Relaxed structures from a DFT study of a free-standing (-111) film of 6 cation layers cut from monoclinic (P21/c) Hf0.5Zr0.5O2; Hf and Zr in alternate planes, bare, doped with 1 Si for Hf per 44 Å² cell

They can include metastable forms, forms that only their symmetry keeps from distorting, and reference structures, such as a clean host or a free molecule. Many lattices were held, and may come from another functional. Learned potentials proposed many of the starting structures, and made any amorphous part.

A film (11 Hf, 48 O, 1 Si and 12 Zr atoms), relaxed in r2SCAN+rVV10:
72
Lattice="6.7262 0 0 3.2387 6.5365 0 0 0 32.2" pbc="T T F"
O 8.477 4.415 7.002
O 5.534 3.568 7.446
O 0.247 0.24 7.551
O 3.379 2.382 7.874
Zr 3.51 4.514 7.864
O 4.012 0.021 8.19
Hf 5.367 1.623 8.167
Zr 2.055 0.915 8.43
Hf 7.115 4.509 8.45
O 7.317 2.369 8.947
O 5.14 5.466 9.145
O 2.332 4.594 9.488
O 5.105 1.919 10.122
O 2.35 1.196 10.512
O 6.866 4.311 10.727
Zr 7.085 2.125 11.055
O 0.176 0.068 11.165
Hf 5.358 5.683 11.279
Zr 8.83 5.051 11.472
O 4.066 4.132 11.6
Hf 3.837 2.116 11.75
O 7.313 6.473 12.046
O 1.882 3.018 12.266
O 5.765 2.226 12.619
O 5.134 6.102 13.294
O 9.074 5.309 13.684
O 3.601 1.901 13.883
Zr 7.083 6.226 14.192
O 6.897 4.187 14.329
Hf 2.108 3.305 14.46
Zr 5.586 2.632 14.632
O 7.54 1.732 14.723
Hf 3.845 6.247 14.88
O 4.079 4.055 15.211
O 5.359 0.623 15.418
O 5.778 6.363 15.772
O 1.898 3.657 16.452
O 5.844 2.89 16.845
O 3.606 6.031 17.027
Zr 3.85 3.821 17.359
O 3.676 1.786 17.545
Hf 5.607 0.89 17.625
Zr 2.359 0.216 17.774
O 7.54 5.856 17.851
Hf 7.335 3.837 18.041
O 0.855 1.635 18.372
O 5.368 4.75 18.568
O 2.528 4.021 18.91
O 5.444 1.164 19.652
O 2.595 0.462 19.998
O 7.094 3.577 20.169
Zr 7.386 1.366 20.504
Hf 5.616 4.956 20.781
O 3.715 5.888 20.826
O 4.29 3.394 20.9
Zr 2.333 4.349 20.94
Hf 4.095 1.4 21.202
O 7.534 5.767 21.499
O 2.147 2.352 21.669
O 6.046 1.562 22.173
O 5.538 4.81 22.82
O 2.4 4.49 23.12
O 3.802 1.117 23.261
O 1.308 0.643 23.565
Si 6.57 1.357 23.726
Zr 7.344 5.676 23.735
Zr 2.413 2.527 23.882
O 7.105 2.78 24.331
Hf 4.288 5.208 24.343
O 5.881 0.126 24.575
O 3.652 3.464 25.093
O 6.04 5.587 25.198

A film (11 Hf, 48 O, 1 Si and 12 Zr atoms), relaxed in r2SCAN+rVV10:
72
Lattice="6.7262 0 0 3.2387 6.5365 0 0 0 31.9" pbc="T T F"
O 8.531 4.246 6.99
O 5.588 3.396 7.434
O 0.302 0.063 7.535
O 3.434 2.199 7.832
Zr 3.566 4.338 7.85
Hf 5.422 1.448 8.151
O 7.311 6.383 8.198
Zr 2.108 0.744 8.414
Hf 7.17 4.332 8.439
O 7.369 2.192 8.928
O 5.194 5.293 9.131
O 2.395 4.393 9.478
O 5.154 1.768 10.104
O 2.401 1.032 10.493
O 6.918 4.137 10.711
Zr 7.138 1.953 11.04
O 3.463 6.429 11.119
Hf 5.41 5.515 11.258
Zr 8.88 4.884 11.456
O 4.128 3.967 11.62
Hf 3.888 1.946 11.734
O 7.36 6.304 12.017
O 1.935 2.849 12.254
O 5.823 2.015 12.609
O 5.178 5.995 13.267
O 9.12 5.166 13.658
O 3.648 1.741 13.869
O 6.939 4.02 14.227
Zr 7.133 6.071 14.172
Hf 2.154 3.155 14.444
Zr 5.626 2.493 14.608
O 0.879 1.59 14.79
Hf 3.895 6.089 14.852
O 4.111 3.907 15.167
O 5.412 0.474 15.391
O 5.842 6.105 15.763
O 1.916 3.667 16.416
O 5.867 2.811 16.797
O 3.647 5.9 17.001
O 3.684 1.641 17.308
Zr 3.885 3.701 17.336
Hf 5.64 0.777 17.557
Zr 2.373 0.12 17.736
Hf 7.345 3.727 18.002
O 7.615 5.769 17.992
O 0.862 1.554 18.286
O 5.398 4.65 18.566
O 2.575 3.647 18.912
O 5.392 1.456 19.489
O 2.613 0.495 19.894
O 7.126 3.614 20.153
O 3.549 5.885 20.196
Zr 0.672 1.338 20.449
Zr 2.29 4.417 20.809
Hf 5.604 5 20.779
Hf 4.082 1.476 21.005
O 4.262 3.542 21.12
O 7.56 5.924 21.432
O 2.171 2.382 21.702
O 6.028 1.516 21.961
O 4.875 6.197 22.349
O 6.33 4.103 22.842
O 2.36 4.451 23.04
O 3.786 1.391 23.2
Si 2.655 2.744 23.427
Zr 7.327 5.833 23.581
Zr 5.962 2.334 23.735
Hf 4.103 5.506 23.994
O 1.284 2.307 24.217
O 4.047 3.415 24.339
O 5.957 0.153 24.403
O 5.872 5.753 24.91

A bulk crystal (SiO2), relaxed in r2SCAN+rVV10 with the lattice free:
{"group": "P4_12_12", "cell": {"a": 4.885, "c": 6.725}, "sites": [["O", "8b", 0.1301, 0.2336, 0.8083], ["Si", "4a", 0.187, 0.813, 0.25]]}

A film (11 Hf, 48 O, 1 Si and 12 Zr atoms), relaxed in r2SCAN+rVV10:
72
Lattice="6.7262 0 0 3.2387 6.5365 0 0 0 32.1" pbc="T T F"
O 8.431 4.484 6.986
O 5.487 3.641 7.432
O 0.2 0.318 7.537
Zr 3.464 4.592 7.848
O 3.332 2.464 7.879
O 3.959 0.098 8.155
Hf 5.319 1.698 8.154
Zr 2.008 0.991 8.418
Hf 7.069 4.587 8.433
O 7.272 2.445 8.937
O 5.094 5.542 9.13
O 9.006 4.693 9.469
O 5.062 1.972 10.111
O 2.305 1.263 10.501
O 6.821 4.384 10.712
Zr 7.039 2.196 11.043
O 0.134 0.142 11.182
Hf 5.314 5.751 11.265
Zr 8.786 5.117 11.46
O 4.014 4.198 11.557
Hf 3.79 2.188 11.74
O 4.032 0.005 12.044
O 1.834 3.088 12.257
O 5.713 2.324 12.601
O 5.096 6.115 13.287
O 9.035 5.352 13.681
O 3.558 1.969 13.871
Zr 7.04 6.283 14.184
O 6.854 4.251 14.374
Hf 2.057 3.362 14.469
Zr 5.544 2.679 14.621
O 7.486 1.782 14.652
Hf 3.809 6.306 14.869
O 4.034 4.1 15.24
O 5.322 0.672 15.4
O 5.732 6.505 15.746
O 1.837 3.646 16.48
O 5.838 2.869 16.829
O 3.573 6.101 17.013
Zr 3.795 3.833 17.351
Hf 5.594 0.903 17.61
O 3.692 1.826 17.646
O 7.507 5.872 17.73
Zr 2.346 0.231 17.778
Hf 7.232 3.898 18.061
O 5.31 4.773 18.396
O 7.552 1.703 18.489
O 2.426 4.032 18.961
O 5.573 0.801 19.684
O 2.712 0.515 19.926
O 6.817 3.904 20.301
Zr 0.767 1.122 20.521
O 4.115 5.577 20.787
O 4.346 3.183 20.879
Zr 2.357 4.267 20.943
Si 5.39 4.429 21.017
Hf 4.197 1.112 21.155
O 2.144 2.267 21.705
O 7.98 5.743 21.719
O 6.176 1.615 22.07
O 5.671 4.799 22.609
O 2.788 4.33 23.086
O 3.99 0.961 23.288
Hf 2.577 2.389 23.771
Zr 7.551 5.315 23.813
O 1.264 0.788 23.914
Zr 6.011 1.709 24.037
Hf 4.351 5.28 24.208
O 7.473 3.234 24.331
O 4.365 3.096 24.681
O 9.144 6.268 24.774
O 6.074 5.482 25.114

A film (11 Hf, 48 O, 1 Si and 12 Zr atoms), relaxed in r2SCAN+rVV10:
72
Lattice="6.7262 0 0 3.2387 6.5365 0 0 0 32.1" pbc="T T F"
O 8.456 4.428 7.006
O 5.513 3.584 7.456
O 0.226 0.264 7.557
O 3.358 2.408 7.899
Zr 3.49 4.536 7.869
O 3.985 0.042 8.181
Hf 5.346 1.641 8.181
Zr 2.032 0.937 8.439
Hf 7.095 4.53 8.455
O 7.296 2.389 8.964
O 5.117 5.487 9.148
O 2.305 4.636 9.489
O 5.086 1.916 10.138
O 2.328 1.207 10.525
O 6.846 4.327 10.734
Zr 7.06 2.138 11.074
O 0.155 0.085 11.206
Hf 5.336 5.695 11.28
Zr 8.81 5.054 11.48
O 4.036 4.14 11.57
Hf 3.813 2.133 11.766
O 7.298 6.484 12.062
O 1.857 3.029 12.29
O 5.738 2.279 12.635
O 5.119 6.049 13.3
O 9.058 5.286 13.7
O 3.577 1.912 13.891
Zr 7.069 6.224 14.189
O 6.896 4.196 14.432
Hf 2.092 3.297 14.513
O 7.512 1.728 14.719
Zr 5.56 2.641 14.662
Hf 3.822 6.236 14.882
O 4.052 4.039 15.275
O 5.338 0.628 15.399
O 5.747 6.429 15.737
O 1.922 3.567 16.549
O 5.805 2.867 16.879
O 3.575 5.982 17.006
Zr 3.809 3.792 17.449
Hf 5.599 0.846 17.599
O 3.667 1.781 17.64
Zr 2.354 0.189 17.73
O 7.519 5.806 17.734
Hf 7.311 3.809 18.087
O 0.873 1.574 18.316
O 5.338 4.769 18.509
O 2.415 4.089 19.224
O 5.424 1.021 19.591
O 2.657 0.363 19.966
O 6.776 3.301 20.003
Zr 0.674 1.348 20.435
Zr 5.703 4.867 20.671
O 3.696 5.839 20.737
O 4.118 3.424 20.886
Si 2.657 4.551 20.941
Hf 4.121 1.381 21.074
O 7.818 5.339 21.268
O 2.132 2.163 21.655
O 6.044 1.646 22.027
O 5.536 5.154 22.645
O 2.729 4.419 22.774
O 3.928 0.937 23.133
Hf 2.474 2.428 23.614
Zr 7.415 5.326 23.671
Zr 5.914 1.711 23.988
O 1.177 0.884 24.061
O 7.372 3.295 24.105
Hf 4.282 5.331 24.187
O 4.243 3.137 24.532
O 9.029 6.256 24.651
O 6.025 5.462 25.094

A film (11 Hf, 48 O, 1 Si and 12 Zr atoms), relaxed in r2SCAN+rVV10:
72
Lattice="6.7262 0 0 3.2387 6.5365 0 0 0 31.9" pbc="T T F"
O 8.428 4.395 6.99
O 5.484 3.548 7.436
O 0.198 0.218 7.534
O 3.33 2.357 7.848
Zr 3.462 4.492 7.853
Hf 5.317 1.601 8.152
O 7.203 6.536 8.181
Zr 2.005 0.895 8.414
Hf 7.066 4.487 8.437
O 7.266 2.346 8.931
O 5.089 5.446 9.131
O 2.285 4.564 9.477
O 5.052 1.907 10.106
O 2.3 1.179 10.495
O 6.815 4.292 10.712
Zr 7.035 2.106 11.039
O 0.123 0.049 11.142
Hf 5.308 5.665 11.261
Zr 8.778 5.033 11.46
O 4.018 4.116 11.597
Hf 3.784 2.099 11.736
O 7.262 6.456 12.03
O 1.831 2.999 12.252
O 5.716 2.2 12.604
O 5.082 6.104 13.274
O 9.028 5.297 13.67
O 3.552 1.891 13.873
Zr 7.035 6.217 14.183
O 6.845 4.175 14.289
Hf 2.058 3.298 14.453
Zr 5.539 2.628 14.608
O 7.492 1.727 14.729
Hf 3.811 6.235 14.862
O 4.025 4.044 15.199
O 5.324 0.615 15.39
O 5.731 6.332 15.756
O 1.833 3.673 16.439
O 5.782 2.915 16.837
O 3.577 6.02 17.032
Zr 3.773 3.807 17.339
O 3.637 1.775 17.486
Hf 5.568 0.88 17.564
Zr 2.326 0.213 17.792
O 7.48 5.84 17.781
Hf 7.242 3.852 18.055
O 7.548 1.674 18.364
O 5.271 4.705 18.69
O 2.423 3.934 18.883
O 5.488 1.027 19.576
O 2.657 0.499 19.876
O 6.892 3.822 20.239
Zr 0.685 1.225 20.459
Si 5.328 4.574 20.615
O 3.918 5.703 20.61
O 4.303 3.288 20.754
Zr 2.304 4.318 20.868
Hf 4.123 1.235 21.094
O 7.954 5.851 21.547
O 2.144 2.276 21.621
O 6.109 1.673 21.991
O 5.593 4.997 22.291
O 2.698 4.376 22.949
O 3.93 1.03 23.201
Zr 7.481 5.39 23.622
Hf 2.513 2.458 23.692
O 1.205 0.881 23.856
Hf 4.316 5.359 23.95
Zr 5.944 1.778 23.952
O 7.397 3.316 24.179
O 4.315 3.189 24.531
O 9.081 6.316 24.594
O 6.002 5.519 24.91

A film (11 Hf, 48 O, 1 Si and 12 Zr atoms), relaxed in r2SCAN+rVV10:
72
Lattice="6.7262 0 0 3.2387 6.5365 0 0 0 32.2" pbc="T T F"
O 8.37 4.548 6.979
O 5.423 3.728 7.437
O 6.857 0.442 7.538
Zr 3.394 4.713 7.852
O 3.858 0.214 8.028
O 3.263 2.612 8.016
Hf 5.238 1.806 8.18
Zr 1.941 1.089 8.417
Hf 7.003 4.711 8.419
O 7.203 2.552 8.977
O 5.035 5.644 9.117
O 8.91 4.962 9.437
O 4.982 1.988 10.153
O 2.272 1.288 10.497
O 6.763 4.514 10.708
Zr 6.952 2.264 11.044
O 0.132 0.245 11.339
Hf 5.275 5.824 11.268
O 3.945 4.263 11.404
Zr 8.747 5.183 11.47
Hf 3.656 2.305 11.768
O 1.752 3.166 12.088
O 3.99 0.13 12.172
O 5.576 2.443 12.655
O 5.223 5.784 13.35
O 9.117 5.423 13.617
O 3.244 2.341 14.011
Zr 7.154 6.067 14.199
O 7.249 3.981 14.452
O 7.524 1.616 14.633
Zr 5.544 2.634 14.629
Si 1.826 2.888 14.729
Hf 3.861 6.087 14.834
O 5.301 0.671 15.368
O 4.452 4.158 15.386
O 5.851 6.486 15.723
O 2.083 3.327 16.309
O 5.979 2.753 16.864
O 3.656 5.946 16.987
Zr 4.003 3.709 17.349
Hf 5.698 0.781 17.588
O 3.796 1.697 17.649
Zr 2.46 0.131 17.707
O 7.633 5.708 17.658
Hf 7.452 3.718 18.002
O 0.969 1.525 18.354
O 5.499 4.661 18.527
O 2.614 3.956 18.844
O 5.542 0.985 19.611
O 2.716 0.341 19.981
O 7.207 3.46 20.112
Zr 0.746 1.246 20.46
Hf 5.724 4.86 20.731
O 3.801 5.767 20.692
O 4.404 3.266 20.883
Zr 2.456 4.235 20.91
Hf 4.228 1.239 21.161
O 7.658 5.593 21.494
O 2.247 2.19 21.703
O 6.164 1.518 22.08
O 5.492 5.116 22.736
O 2.688 4.406 23.061
O 3.976 0.984 23.261
Hf 2.524 2.427 23.76
Zr 7.398 5.352 23.82
Zr 5.948 1.713 24.064
O 1.221 0.882 24.163
O 7.36 3.286 24.176
Hf 4.27 5.328 24.303
O 4.276 3.124 24.681
O 9.037 6.301 24.787
O 6.024 5.46 25.221

A film (11 Hf, 48 O, 1 Si and 12 Zr atoms), relaxed in r2SCAN+rVV10:
72
Lattice="6.7262 0 0 3.2387 6.5365 0 0 0 32.3" pbc="T T F"
O 8.376 4.494 7.021
O 5.425 3.669 7.472
O 6.867 0.354 7.573
Zr 3.403 4.63 7.889
O 3.273 2.516 7.988
O 3.879 0.131 8.122
Hf 5.255 1.727 8.195
Zr 1.946 1.018 8.459
Hf 7.006 4.626 8.465
O 7.212 2.478 8.985
O 5.032 5.577 9.176
O 8.928 4.798 9.495
O 5.009 1.936 10.157
O 2.246 1.268 10.547
O 6.758 4.415 10.742
Zr 6.976 2.215 11.085
O 0.088 0.172 11.311
Hf 5.253 5.768 11.322
O 3.939 4.214 11.538
Zr 8.721 5.132 11.497
Hf 3.723 2.211 11.779
O 3.975 0.015 12.113
O 1.773 3.118 12.275
O 5.64 2.43 12.623
O 5.077 6.034 13.379
O 8.964 5.337 13.724
O 3.485 1.955 13.882
Zr 6.982 6.28 14.231
Hf 2.017 3.339 14.532
O 6.825 4.279 14.545
O 7.426 1.759 14.587
Zr 5.501 2.682 14.648
Hf 3.709 6.294 14.894
O 4.042 4.071 15.246
O 5.236 0.709 15.375
O 2.361 0.107 15.932
O 1.837 3.522 16.51
O 3.249 5.853 16.848
O 5.916 2.798 16.909
Zr 3.852 3.921 17.419
Si 2.643 0.556 17.504
Zr 5.657 0.83 17.624
O 3.672 1.828 17.584
O 7.188 6 17.766
Hf 7.282 3.949 18.042
O 1.236 1.102 18.234
O 5.33 4.595 18.646
O 2.465 4.232 18.883
O 5.603 0.966 19.605
O 7.189 3.334 20.057
O 2.746 0.275 20.176
Zr 0.832 1.132 20.478
Hf 5.705 4.795 20.773
O 4.363 3.185 20.88
O 3.799 5.71 20.854
Zr 2.438 4.165 20.98
Hf 4.263 1.179 21.22
O 7.669 5.481 21.541
O 2.226 2.157 21.766
O 6.206 1.457 22.1
O 5.524 4.947 22.806
O 2.695 4.326 23.135
O 3.998 0.904 23.285
Hf 2.541 2.347 23.82
Zr 7.414 5.259 23.884
Zr 5.982 1.629 24.092
O 1.244 0.782 24.164
O 7.394 3.196 24.291
Hf 4.29 5.236 24.352
O 4.297 3.031 24.734
O 9.055 6.233 24.833
O 6.042 5.396 25.279

A film (11 Hf, 48 O, 1 Si and 12 Zr atoms), relaxed in r2SCAN+rVV10:
72
Lattice="6.7262 0 0 3.2387 6.5365 0 0 0 32.2" pbc="T T F"
O 8.375 4.53 6.976
O 5.426 3.698 7.425
O 6.867 0.381 7.529
Zr 3.403 4.656 7.843
O 3.273 2.537 7.918
O 3.886 0.158 8.097
Hf 5.258 1.756 8.146
Zr 1.948 1.047 8.414
Hf 7.007 4.652 8.421
O 7.212 2.507 8.937
O 5.033 5.603 9.128
O 8.931 4.797 9.452
O 5.005 1.983 10.108
O 2.249 1.302 10.5
O 6.76 4.447 10.706
Zr 6.976 2.248 11.038
O 6.799 0.201 11.22
Hf 5.243 5.804 11.274
O 3.941 4.244 11.493
Zr 8.725 5.161 11.452
Hf 3.737 2.243 11.732
O 3.967 0.046 12.072
O 1.78 3.131 12.241
O 5.652 2.455 12.582
O 5.012 6.114 13.317
O 9.008 5.331 13.661
O 3.505 2.03 13.861
Zr 6.965 6.292 14.173
Hf 2.036 3.374 14.456
O 6.859 4.29 14.485
O 7.441 1.798 14.567
Zr 5.518 2.691 14.634
Hf 3.679 6.358 14.891
O 5.244 0.691 15.222
O 4.002 4.172 15.331
O 5.602 6.483 15.81
O 1.993 3.314 16.512
O 5.892 2.95 16.778
O 3.254 6.397 17.164
Zr 3.926 3.59 17.372
O 4.031 1.501 17.617
Zr 2.32 0.15 17.773
O 7.534 5.672 17.795
Si 5.33 0.402 17.888
Hf 7.36 3.61 18.004
O 1.225 1.674 18.534
O 5.315 4.729 18.531
O 2.619 4.007 18.891
O 5.59 0.829 19.476
O 2.737 0.279 20.022
O 7.148 3.44 20.146
Zr 0.78 1.221 20.486
Hf 5.709 4.821 20.748
O 4.395 3.205 20.818
O 3.805 5.76 20.822
Zr 2.449 4.216 20.899
Hf 4.23 1.2 21.16
O 7.67 5.565 21.518
O 2.264 2.163 21.703
O 6.134 1.521 22.04
O 5.523 4.967 22.763
O 2.684 4.346 23.094
O 3.976 0.937 23.239
Hf 2.531 2.379 23.77
Zr 7.409 5.288 23.829
Zr 5.949 1.665 24.046
O 1.215 0.809 24.062
O 7.377 3.222 24.245
Hf 4.278 5.275 24.299
O 4.287 3.055 24.693
O 9.039 6.271 24.788
O 6.024 5.442 25.224
